Relaxed structures from a DFT study of these cases:
- (cyclopentadienyl)tris(dimethylamido)hafnium adsorbed on a full inhibitor layer of hexafluoroacetylacetone (enol) (bound by Hhfac → C5HO2F6* + ½ H2; 2.5 per nm²) on bare Ru(0001)
- the reaction HfCp(NMe2)3 → C11H22HfN3* + H* (by C-H scission; HfCp(NMe2)3 = (cyclopentadienyl)tris(dimethylamido)hafnium) at a full inhibitor layer of hexafluoroacetylacetone (enol) (bound by Hhfac → C5HO2F6* + ½ H2; 2.5 per nm²) on bare Ru(0001)
- the reaction HfCp(NMe2)3 → Hf(C5H5)(NMe2)2* + NMe2* (HfCp(NMe2)3 = (cyclopentadienyl)tris(dimethylamido)hafnium) at a full inhibitor layer of hexafluoroacetylacetone (enol) (bound by Hhfac → C5HO2F6* + ½ H2; 2.5 per nm²) on bare Ru(0001)
- the reaction [C5HF6O2]* + HfCp(NMe2)3 → NMe2* + [C5HF6O2]Hf(C5H5)(NMe2)2* (HfCp(NMe2)3 = (cyclopentadienyl)tris(dimethylamido)hafnium) at a full inhibitor layer of hexafluoroacetylacetone (enol) (bound by Hhfac → C5HO2F6* + ½ H2; 2.5 per nm²) on bare Ru(0001)
- (cyclopentadienyl)tris(dimethylamido)hafnium adsorbed on a full inhibitor layer of hexafluoroacetylacetone (enol) (bound by Hhfac → C5HO2F6* + ½ H2; 2.5 per nm²), less one molecule per cell, on bare Ru(0001)
- the reaction HfCp(NMe2)3 → C11H22HfN3* + H* (by C-H scission; HfCp(NMe2)3 = (cyclopentadienyl)tris(dimethylamido)hafnium) at a full inhibitor layer of hexafluoroacetylacetone (enol) (bound by Hhfac → C5HO2F6* + ½ H2; 2.5 per nm²), less one molecule per cell, on bare Ru(0001)

They can include metastable forms and reference structures, such as a clean host or a free molecule. Learned potentials proposed many of the starting structures, and made any amorphous part.

A slab (C31F24H27HfN3O8Ru100), relaxed in r2SCAN+rVV10 with the first 50 atoms held:
194
Lattice="13.485 0 0 -6.7425 11.6784 0 0 0 30" pbc="T T F"
Ru 0 1.557 6
Ru 2.697 1.557 6
Ru 5.394 1.557 6
Ru 8.091 1.557 6
Ru 10.788 1.557 6
Ru -1.349 3.893 6
Ru 1.348 3.893 6
Ru 4.045 3.893 6
Ru 6.742 3.893 6
Ru 9.439 3.893 6
Ru -2.697 6.229 6
Ru 0 6.229 6
Ru 2.697 6.229 6
Ru 5.394 6.229 6
Ru 8.091 6.229 6
Ru -4.046 8.564 6
Ru -1.349 8.564 6
Ru 1.348 8.564 6
Ru 4.045 8.564 6
Ru 6.742 8.564 6
Ru -5.394 10.9 6
Ru -2.697 10.9 6
Ru 0 10.9 6
Ru 2.697 10.9 6
Ru 5.394 10.9 6
Ru 1.348 0.779 8.126
Ru 4.045 0.779 8.126
Ru 6.742 0.779 8.126
Ru 9.439 0.779 8.126
Ru 12.136 0.779 8.126
Ru 0 3.114 8.126
Ru 2.697 3.114 8.126
Ru 5.394 3.114 8.126
Ru 8.091 3.114 8.126
Ru 10.788 3.114 8.126
Ru -1.349 5.45 8.126
Ru 1.348 5.45 8.126
Ru 4.045 5.45 8.126
Ru 6.742 5.45 8.126
Ru 9.439 5.45 8.126
Ru -2.697 7.786 8.126
Ru 0 7.786 8.126
Ru 2.697 7.786 8.126
Ru 5.394 7.786 8.126
Ru 8.091 7.786 8.126
Ru -4.046 10.121 8.126
Ru -1.349 10.121 8.126
Ru 1.348 10.121 8.126
Ru 4.045 10.121 8.126
Ru 6.742 10.121 8.126
Ru 8.089 1.55 10.228
Ru -0.011 1.556 10.243
Ru 1.356 3.865 10.233
Ru 6.732 3.869 10.233
Ru -0.018 6.246 10.225
Ru 2.714 6.24 10.222
Ru 5.4 6.233 10.221
Ru 8.099 6.242 10.234
Ru 1.338 8.558 10.243
Ru -5.4 10.892 10.245
Ru 5.377 1.541 10.291
Ru 2.713 1.566 10.265
Ru 10.786 1.554 10.267
Ru -1.348 3.89 10.252
Ru 4.044 3.901 10.266
Ru 9.437 3.902 10.261
Ru -2.697 6.238 10.255
Ru -4.054 8.548 10.25
Ru -1.339 8.561 10.27
Ru 4.057 8.581 10.255
Ru 6.759 8.587 10.293
Ru -2.704 10.905 10.251
Ru -0.02 10.905 10.268
Ru 2.694 10.902 10.259
Ru 5.403 10.905 10.266
Ru 1.368 5.445 12.214
Ru 6.747 5.42 12.235
Ru 1.386 0.817 12.309
Ru 6.758 0.792 12.31
Ru 9.401 0.781 12.275
Ru 12.147 0.791 12.305
Ru 2.711 3.145 12.311
Ru 5.358 3.109 12.298
Ru 8.066 3.094 12.271
Ru 10.773 3.104 12.313
Ru 0.008 3.173 12.331
Ru -1.319 5.408 12.289
Ru 9.436 5.449 12.293
Ru 4.093 5.509 12.326
Ru -2.678 7.789 12.294
Ru 2.679 7.803 12.278
Ru 5.372 7.77 12.295
Ru -4.02 10.136 12.273
Ru -1.343 10.115 12.284
Ru 1.324 10.128 12.279
Ru 4.043 10.127 12.292
Ru 4.009 0.699 12.375
Ru 8.098 7.72 12.456
Ru 0.005 7.785 12.47
Ru 6.72 10.155 12.458
O 8.092 1.51 14.016
O -0.354 4.539 14.007
O 5.013 6.564 14.021
O -3.698 11.145 14.04
C 0.719 5.425 14.214
C 6.276 5.962 14.208
C 1.807 0.099 14.298
O 12.323 0.697 14.306
O 9.313 5.577 14.3
O 2.396 7.921 14.251
O 10.644 3.057 14.367
C 1.076 7.951 14.447
C -6.05 10.791 14.45
C 8.718 6.731 14.547
C 0.227 6.808 14.459
C 7.329 6.987 14.491
C 6.068 11.16 14.5
F 1.229 10.29 14.724
F 3.878 10.275 14.718
F 2.306 3.749 14.803
F -2.714 7.908 14.774
F 5.288 3.875 14.866
H -0.709 6.889 15.006
H 6.99 7.864 15.027
H 7.687 9.88 14.975
F 6.013 0.588 15.311
C 8.181 1.57 15.309
C 1.655 4.861 15.256
C 6.141 4.876 15.252
C 0.712 9.141 15.304
C 5.096 10.363 15.348
C -3.876 7.584 15.433
C 10.304 2.845 15.544
F 7.312 4.293 15.531
F -0.594 9.349 15.466
C 2.023 0.888 15.579
F 3.181 1.568 15.562
F 2.605 5.722 15.626
F 5.47 9.115 15.637
F 1.024 1.723 15.859
F -4.406 8.729 15.862
C 9.206 2.11 16.038
C 6.975 1.055 16.109
F -1.877 4.704 16.255
F 1.003 4.485 16.369
F 5.643 5.347 16.409
F -3.496 6.896 16.515
F 1.276 9.056 16.508
F 4.863 10.994 16.503
F 2.116 0.029 16.632
C 11.211 3.488 16.617
F -1.195 2.725 16.819
F 6.443 2.04 16.857
H 4.006 7.15 16.891
F 7.336 0.081 16.958
H 9.099 2.067 17.113
H 4.174 3.069 17.604
H 3.221 4.553 17.608
F 10.576 3.609 17.803
H 8.184 5.602 17.751
C 3.843 7.454 17.913
C 3.62 3.769 18.243
H 5.49 8.913 18.255
H 2.04 6.293 18.512
H 7.188 4.385 18.561
H 8.12 7.948 18.573
C 4.624 8.391 18.632
H 2.778 3.21 18.678
C 7.789 5.28 18.725
C 2.806 7.011 18.766
N 4.475 4.327 19.268
H 8.655 5.011 19.347
H 5.659 2.579 19.39
N 7.002 6.323 19.351
C 7.785 7.527 19.534
Hf 5.016 6.212 19.815
C 4.069 8.525 19.927
C 5.101 3.264 20.043
C 2.942 7.671 20.008
H 8.687 7.328 20.13
H 7.211 8.299 20.054
H 4.348 2.667 20.579
H 4.441 9.158 20.719
H 5.793 3.67 20.785
H 2.306 7.543 20.871
H 3.166 5.227 21.932
N 5.104 6.032 21.87
H 7.036 6.783 22.172
C 3.949 5.578 22.609
C 6.164 6.466 22.746
H 3.523 6.375 23.239
H 4.208 4.742 23.276
H 6.482 5.654 23.417
H 5.849 7.303 23.389

A slab (C31F24H27HfN3O8Ru100), relaxed in r2SCAN+rVV10 with the first 50 atoms held:
194
Lattice="13.485 0 0 -6.7425 11.6784 0 0 0 30" pbc="T T F"
Ru 0 1.557 6
Ru 2.697 1.557 6
Ru 5.394 1.557 6
Ru 8.091 1.557 6
Ru 10.788 1.557 6
Ru -1.349 3.893 6
Ru 1.348 3.893 6
Ru 4.045 3.893 6
Ru 6.742 3.893 6
Ru 9.439 3.893 6
Ru -2.697 6.229 6
Ru 0 6.229 6
Ru 2.697 6.229 6
Ru 5.394 6.229 6
Ru 8.091 6.229 6
Ru -4.046 8.564 6
Ru -1.349 8.564 6
Ru 1.348 8.564 6
Ru 4.045 8.564 6
Ru 6.742 8.564 6
Ru -5.394 10.9 6
Ru -2.697 10.9 6
Ru 0 10.9 6
Ru 2.697 10.9 6
Ru 5.394 10.9 6
Ru 1.348 0.779 8.126
Ru 4.045 0.779 8.126
Ru 6.742 0.779 8.126
Ru 9.439 0.779 8.126
Ru 12.136 0.779 8.126
Ru 0 3.114 8.126
Ru 2.697 3.114 8.126
Ru 5.394 3.114 8.126
Ru 8.091 3.114 8.126
Ru 10.788 3.114 8.126
Ru -1.349 5.45 8.126
Ru 1.348 5.45 8.126
Ru 4.045 5.45 8.126
Ru 6.742 5.45 8.126
Ru 9.439 5.45 8.126
Ru -2.697 7.786 8.126
Ru 0 7.786 8.126
Ru 2.697 7.786 8.126
Ru 5.394 7.786 8.126
Ru 8.091 7.786 8.126
Ru -4.046 10.121 8.126
Ru -1.349 10.121 8.126
Ru 1.348 10.121 8.126
Ru 4.045 10.121 8.126
Ru 6.742 10.121 8.126
Ru 8.08 1.542 10.247
Ru -0.012 1.557 10.242
Ru 10.785 1.553 10.245
Ru 1.355 3.865 10.232
Ru 6.731 3.867 10.237
Ru 9.439 3.903 10.24
Ru -0.017 6.246 10.225
Ru 2.713 6.241 10.223
Ru 5.401 6.235 10.22
Ru 8.101 6.242 10.23
Ru 1.34 8.562 10.246
Ru -5.4 10.889 10.245
Ru 5.38 1.543 10.289
Ru 2.712 1.566 10.263
Ru -1.344 3.893 10.261
Ru 4.045 3.9 10.267
Ru -2.693 6.242 10.254
Ru -4.056 8.55 10.255
Ru -1.341 8.562 10.274
Ru 4.061 8.579 10.257
Ru 6.76 8.584 10.295
Ru -2.704 10.905 10.253
Ru -0.012 10.908 10.271
Ru 2.692 10.901 10.265
Ru 5.401 10.906 10.263
Ru 1.372 5.447 12.217
Ru 6.749 5.415 12.232
Ru 1.372 0.817 12.301
Ru 6.74 0.791 12.34
Ru 9.431 0.794 12.275
Ru 12.145 0.792 12.303
Ru 2.709 3.144 12.306
Ru 5.363 3.113 12.302
Ru 8.104 3.103 12.263
Ru 10.761 3.096 12.278
Ru 0.003 3.171 12.338
Ru -1.324 5.405 12.296
Ru 9.446 5.439 12.284
Ru 4.086 5.507 12.319
Ru -2.683 7.791 12.298
Ru 2.681 7.805 12.28
Ru 5.376 7.764 12.299
Ru -4.019 10.137 12.284
Ru -1.344 10.107 12.284
Ru 1.329 10.14 12.287
Ru 4.045 10.125 12.296
Ru 3.99 0.703 12.367
Ru 8.096 7.706 12.463
Ru 0.009 7.792 12.463
Ru 6.718 10.148 12.461
O 9.438 2.305 14.002
O -0.338 4.569 14
O 5.003 6.532 14.017
O -3.722 11.191 14.049
C 0.731 5.454 14.216
C 6.256 5.908 14.21
C 1.767 0.116 14.294
O 12.275 0.644 14.3
O 9.292 5.489 14.293
O 2.4 7.922 14.256
O 6.697 1.001 14.4
C 8.71 6.648 14.55
C 0.227 6.828 14.453
C 7.323 6.918 14.497
C 1.082 7.961 14.45
C -6.058 10.779 14.451
C 6.049 11.114 14.496
F 3.881 10.208 14.739
F 5.337 3.744 14.761
F 2.338 3.817 14.842
F -2.743 7.885 14.759
F 1.249 10.288 14.765
H -0.709 6.909 15
H 6.997 7.8 15.031
H 7.706 9.879 14.987
C 6.08 4.806 15.237
C 9.367 2.183 15.289
F 11.425 3.35 15.331
C 1.64 4.897 15.287
C 0.708 9.143 15.308
C -3.877 7.495 15.438
F -0.606 9.353 15.425
C 5.101 10.306 15.357
C 1.926 0.944 15.56
C 7.136 1.105 15.563
F 3.069 1.642 15.563
F 7.243 4.291 15.647
F 5.495 9.059 15.636
F 2.548 5.772 15.723
F 0.902 1.775 15.775
F -4.434 8.608 15.917
C 8.374 1.582 16.022
C 10.473 2.857 16.107
F 5.106 0.05 16.21
F 5.417 5.226 16.323
F 0.938 4.484 16.36
F -3.438 6.781 16.476
F 1.222 9.045 16.534
F 4.878 10.925 16.518
F 1.989 0.122 16.643
C 6.143 0.724 16.677
F 9.954 3.867 16.834
F 11.027 1.995 16.972
H 4.064 7.354 16.997
H 8.515 1.58 17.095
F 5.69 1.843 17.282
H 7.559 6.23 17.364
F 0.001 11.655 17.623
H 3.534 4.298 17.737
H 6.555 7.651 17.713
C 3.698 7.577 17.989
H 1.888 6.291 18.142
C 7.14 6.852 18.168
H 3.683 2.687 18.449
H 2.156 3.566 18.58
C 3.25 3.685 18.595
H 7.257 4.208 18.595
C 2.55 7.016 18.589
H 7.997 7.305 18.689
H 5.179 9.053 18.771
C 4.282 8.472 18.921
N 6.337 6.056 19.065
C 7.065 4.858 19.461
N 3.706 4.274 19.837
H 8.037 5.112 19.907
C 2.422 7.565 19.889
Hf 4.504 6.182 19.953
C 3.487 8.474 20.091
H 6.5 4.276 20.196
H 1.638 7.334 20.596
H 3.903 2.432 20.841
H 2.334 3.213 21.048
C 3.414 3.411 20.959
H 3.673 9.05 20.985
H 7.074 6.538 21.743
H 3.765 3.852 21.892
N 4.997 6.324 21.926
H 2.964 6.227 22.47
C 6.296 6.594 22.505
C 3.944 6.429 22.914
H 6.335 7.596 22.959
H 6.54 5.87 23.297
H 3.904 7.43 23.37
H 4.085 5.704 23.729

A slab (C20F24H4O8Ru100), relaxed in r2SCAN+rVV10 with the first 50 atoms held:
156
Lattice="13.485 0 0 -6.7425 11.6784 0 0 0 25" pbc="T T F"
Ru 0 1.557 6
Ru 2.697 1.557 6
Ru 5.394 1.557 6
Ru 8.091 1.557 6
Ru 10.788 1.557 6
Ru -1.349 3.893 6
Ru 1.348 3.893 6
Ru 4.045 3.893 6
Ru 6.742 3.893 6
Ru 9.439 3.893 6
Ru -2.697 6.229 6
Ru 0 6.229 6
Ru 2.697 6.229 6
Ru 5.394 6.229 6
Ru 8.091 6.229 6
Ru -4.046 8.564 6
Ru -1.349 8.564 6
Ru 1.348 8.564 6
Ru 4.045 8.564 6
Ru 6.742 8.564 6
Ru -5.394 10.9 6
Ru -2.697 10.9 6
Ru 0 10.9 6
Ru 2.697 10.9 6
Ru 5.394 10.9 6
Ru 1.348 0.779 8.126
Ru 4.045 0.779 8.126
Ru 6.742 0.779 8.126
Ru 9.439 0.779 8.126
Ru 12.136 0.779 8.126
Ru 0 3.114 8.126
Ru 2.697 3.114 8.126
Ru 5.394 3.114 8.126
Ru 8.091 3.114 8.126
Ru 10.788 3.114 8.126
Ru -1.349 5.45 8.126
Ru 1.348 5.45 8.126
Ru 4.045 5.45 8.126
Ru 6.742 5.45 8.126
Ru 9.439 5.45 8.126
Ru -2.697 7.786 8.126
Ru 0 7.786 8.126
Ru 2.697 7.786 8.126
Ru 5.394 7.786 8.126
Ru 8.091 7.786 8.126
Ru -4.046 10.121 8.126
Ru -1.349 10.121 8.126
Ru 1.348 10.121 8.126
Ru 4.045 10.121 8.126
Ru 6.742 10.121 8.126
Ru 8.089 1.555 10.224
Ru 1.356 3.865 10.229
Ru 6.736 3.875 10.229
Ru -0.016 6.245 10.224
Ru 2.713 6.237 10.221
Ru 5.4 6.219 10.224
Ru 8.102 6.235 10.237
Ru 1.332 8.562 10.248
Ru 4.048 8.586 10.244
Ru 6.758 8.566 10.241
Ru -5.392 10.89 10.247
Ru 5.386 1.54 10.273
Ru 10.8 1.548 10.263
Ru -0.008 1.553 10.264
Ru 2.718 1.56 10.26
Ru -1.353 3.882 10.255
Ru 4.034 3.896 10.268
Ru 9.437 3.9 10.263
Ru -2.705 6.238 10.256
Ru -4.046 8.569 10.263
Ru -1.334 8.564 10.28
Ru -2.701 10.901 10.266
Ru -0.024 10.901 10.271
Ru 2.691 10.907 10.262
Ru 5.397 10.92 10.258
Ru 1.371 5.431 12.221
Ru 1.364 0.779 12.293
Ru 4.059 0.762 12.306
Ru 6.751 0.8 12.308
Ru 9.423 0.782 12.281
Ru 2.725 3.13 12.313
Ru 5.359 3.109 12.294
Ru 8.065 3.091 12.277
Ru 10.774 3.098 12.333
Ru -0.031 3.177 12.327
Ru -1.32 5.408 12.278
Ru 6.748 5.421 12.261
Ru 4.072 5.497 12.334
Ru 9.428 5.457 12.311
Ru -2.68 7.803 12.303
Ru 2.678 7.8 12.27
Ru 5.374 7.765 12.254
Ru -4.047 10.12 12.304
Ru -1.376 10.135 12.305
Ru 1.318 10.131 12.288
Ru 6.717 10.1 12.329
Ru 4.053 10.154 12.311
Ru 12.213 0.767 12.391
Ru 8.09 7.738 12.44
Ru 0.013 7.773 12.459
O 8.057 1.565 13.996
O -0.388 4.552 13.988
O 4.971 6.619 13.973
O 1.076 0.749 14.24
C 0.716 5.385 14.221
C 6.233 6.041 14.218
O 2.431 7.828 14.243
C 13.253 0.358 14.309
O 9.248 5.691 14.314
O 10.501 3.258 14.385
O 4.109 10.039 14.383
C 0.257 6.779 14.477
C 8.661 6.873 14.482
C 7.263 7.1 14.451
C 1.125 7.898 14.459
C 6.453 10.492 14.465
F 1.298 10.251 14.668
F 2.067 3.516 14.846
F -2.68 7.821 14.766
F 5.334 3.938 14.939
H -0.68 6.877 15.017
H 6.921 7.994 14.959
C 5.206 9.985 14.974
H 7.3 10.194 15.075
F 5.978 0.569 15.244
C 8.061 1.717 15.293
C 1.617 4.745 15.266
C 6.066 5.028 15.336
C -3.95 7.806 15.299
F -4.356 9.083 15.332
C 0.786 9.116 15.29
C 12.675 1.057 15.536
F -0.605 2.371 15.497
C 10.026 3.22 15.53
F 2.693 5.476 15.544
F -0.517 9.332 15.467
F 11.347 0.84 15.668
F 7.24 4.569 15.773
C 8.958 2.433 16.024
C 6.898 1.086 16.07
F -1.987 5.018 16.117
F 0.961 4.525 16.414
F 5.419 5.544 16.386
F 4.448 8.21 16.358
C 5.097 9.37 16.392
F 1.371 9.066 16.481
C 10.665 4.116 16.617
F -3.819 7.394 16.554
F -0.235 0.595 16.665
F 6.29 1.991 16.845
F 7.337 0.105 16.872
F 6.308 9.157 16.935
H 8.768 2.497 17.088
F 4.423 10.203 17.191
F 9.706 4.759 17.304
F 11.336 3.358 17.503

A slab (C31F24H27HfN3O8Ru100), relaxed in r2SCAN+rVV10 with the first 50 atoms held:
194
Lattice="13.485 0 0 -6.7425 11.6784 0 0 0 30" pbc="T T F"
Ru 0 1.557 6
Ru 2.697 1.557 6
Ru 5.394 1.557 6
Ru 8.091 1.557 6
Ru 10.788 1.557 6
Ru -1.349 3.893 6
Ru 1.348 3.893 6
Ru 4.045 3.893 6
Ru 6.742 3.893 6
Ru 9.439 3.893 6
Ru -2.697 6.229 6
Ru 0 6.229 6
Ru 2.697 6.229 6
Ru 5.394 6.229 6
Ru 8.091 6.229 6
Ru -4.046 8.564 6
Ru -1.349 8.564 6
Ru 1.348 8.564 6
Ru 4.045 8.564 6
Ru 6.742 8.564 6
Ru -5.394 10.9 6
Ru -2.697 10.9 6
Ru 0 10.9 6
Ru 2.697 10.9 6
Ru 5.394 10.9 6
Ru 1.348 0.779 8.126
Ru 4.045 0.779 8.126
Ru 6.742 0.779 8.126
Ru 9.439 0.779 8.126
Ru 12.136 0.779 8.126
Ru 0 3.114 8.126
Ru 2.697 3.114 8.126
Ru 5.394 3.114 8.126
Ru 8.091 3.114 8.126
Ru 10.788 3.114 8.126
Ru -1.349 5.45 8.126
Ru 1.348 5.45 8.126
Ru 4.045 5.45 8.126
Ru 6.742 5.45 8.126
Ru 9.439 5.45 8.126
Ru -2.697 7.786 8.126
Ru 0 7.786 8.126
Ru 2.697 7.786 8.126
Ru 5.394 7.786 8.126
Ru 8.091 7.786 8.126
Ru -4.046 10.121 8.126
Ru -1.349 10.121 8.126
Ru 1.348 10.121 8.126
Ru 4.045 10.121 8.126
Ru 6.742 10.121 8.126
Ru 8.092 1.555 10.226
Ru 1.35 3.873 10.224
Ru 6.745 3.879 10.222
Ru -0.013 6.245 10.226
Ru 2.71 6.237 10.226
Ru 5.401 6.221 10.226
Ru 8.099 6.233 10.242
Ru 1.334 8.562 10.245
Ru 4.048 8.587 10.246
Ru 6.757 8.565 10.245
Ru -5.392 10.89 10.247
Ru 5.389 1.541 10.264
Ru 10.8 1.548 10.267
Ru -0.008 1.556 10.263
Ru 2.713 1.558 10.253
Ru -1.352 3.882 10.254
Ru 4.034 3.897 10.263
Ru 9.438 3.898 10.264
Ru -2.707 6.239 10.253
Ru -4.048 8.57 10.26
Ru -1.337 8.565 10.278
Ru -2.699 10.891 10.251
Ru -0.026 10.898 10.264
Ru 2.694 10.908 10.261
Ru 5.396 10.919 10.261
Ru 1.373 5.43 12.239
Ru 4.062 0.745 12.313
Ru 1.363 0.78 12.291
Ru 6.758 0.792 12.303
Ru 9.419 0.782 12.28
Ru 2.718 3.143 12.303
Ru 5.372 3.111 12.287
Ru 8.062 3.085 12.28
Ru 10.779 3.097 12.336
Ru -0.029 3.182 12.331
Ru -1.322 5.411 12.273
Ru 6.734 5.412 12.274
Ru 4.076 5.497 12.337
Ru 9.426 5.451 12.31
Ru -2.685 7.81 12.296
Ru 2.675 7.802 12.274
Ru 5.371 7.763 12.256
Ru -4.046 10.123 12.3
Ru -1.382 10.139 12.303
Ru 1.315 10.133 12.28
Ru 6.717 10.105 12.336
Ru 4.05 10.155 12.316
Ru 12.219 0.77 12.392
Ru 8.094 7.733 12.452
Ru 0.005 7.787 12.463
H 4.061 2.314 13.353
O 8.057 1.537 14.031
O -0.421 4.577 14.002
O 4.95 6.629 13.992
C 0.673 5.427 14.231
C 6.215 6.05 14.233
O 2.4 7.854 14.249
C 13.233 0.39 14.315
O 1.066 0.779 14.257
O 9.228 5.661 14.319
O 10.531 3.278 14.395
C 7.251 7.105 14.432
C 1.087 7.938 14.445
O 4.099 10.047 14.398
C 0.205 6.823 14.457
C 8.651 6.853 14.467
C 6.44 10.52 14.476
F 1.281 10.279 14.735
F -2.708 7.815 14.856
H 6.919 7.998 14.95
H -0.724 6.924 15.009
C 5.199 10.006 14.984
F 1.897 3.569 15.067
H 7.284 10.221 15.09
H 3.388 1.522 15.178
F 5.217 4.081 15.163
C 8.092 1.716 15.317
C 1.513 4.845 15.344
C -3.989 7.762 15.319
C 0.765 9.135 15.306
F 6.018 0.541 15.38
C 6.063 5.115 15.413
F -4.432 9.03 15.366
C 12.672 1.085 15.546
F -0.61 2.398 15.526
C 10.042 3.252 15.533
F -0.541 9.357 15.508
F 2.622 5.541 15.606
F 11.358 0.858 15.729
H -4.207 11.313 15.662
F 7.223 4.585 15.809
C 8.982 2.462 16.03
C 6.974 1.081 16.141
F -2.014 5.082 16.149
C 3.504 1.78 16.23
F 4.427 8.261 16.411
C 5.093 9.408 16.408
H 3.873 2.766 16.483
F 0.818 4.769 16.509
F 5.545 5.751 16.492
F 1.346 9.037 16.508
C 10.663 4.153 16.625
F -3.905 7.342 16.59
F -0.197 0.628 16.685
C -3.962 11.296 16.723
F 6.376 1.993 16.947
H -3.162 10.579 16.912
F 7.445 0.121 16.961
F 6.309 9.186 16.957
N 3.222 0.944 17.146
H 8.792 2.541 17.092
F 4.445 10.261 17.219
F 9.693 4.758 17.342
H -4.847 10.996 17.286
F 11.358 3.398 17.513
H 3.584 4.574 17.725
H 2.256 3.502 18.182
H -1.245 10.948 18.305
C 3.088 4.103 18.581
H 5.712 4.475 18.958
H 13.247 0.173 19.16
H 2.636 4.897 19.189
C -1.616 11.32 19.248
Hf 3.327 1.419 19.307
H -0.305 2.647 19.375
N 4.022 3.287 19.356
H -5.508 10.983 19.588
H 6.516 1.315 19.678
H -3.343 9.976 19.673
N 1.359 1.41 19.777
C 5.151 4.068 19.809
C 0.612 0.162 19.853
C 5.676 0.711 19.984
C -2.723 10.809 19.972
C 0.494 2.528 20.117
H 1.055 3.46 20.167
H 5.825 3.459 20.408
H 4.82 4.918 20.419
H -6.522 11.672 20.866
H 0.022 2.367 21.095
C 4.899 0.88 21.155
C -2.864 11.572 21.155
H 5.052 1.628 21.919
H -3.618 11.435 21.915
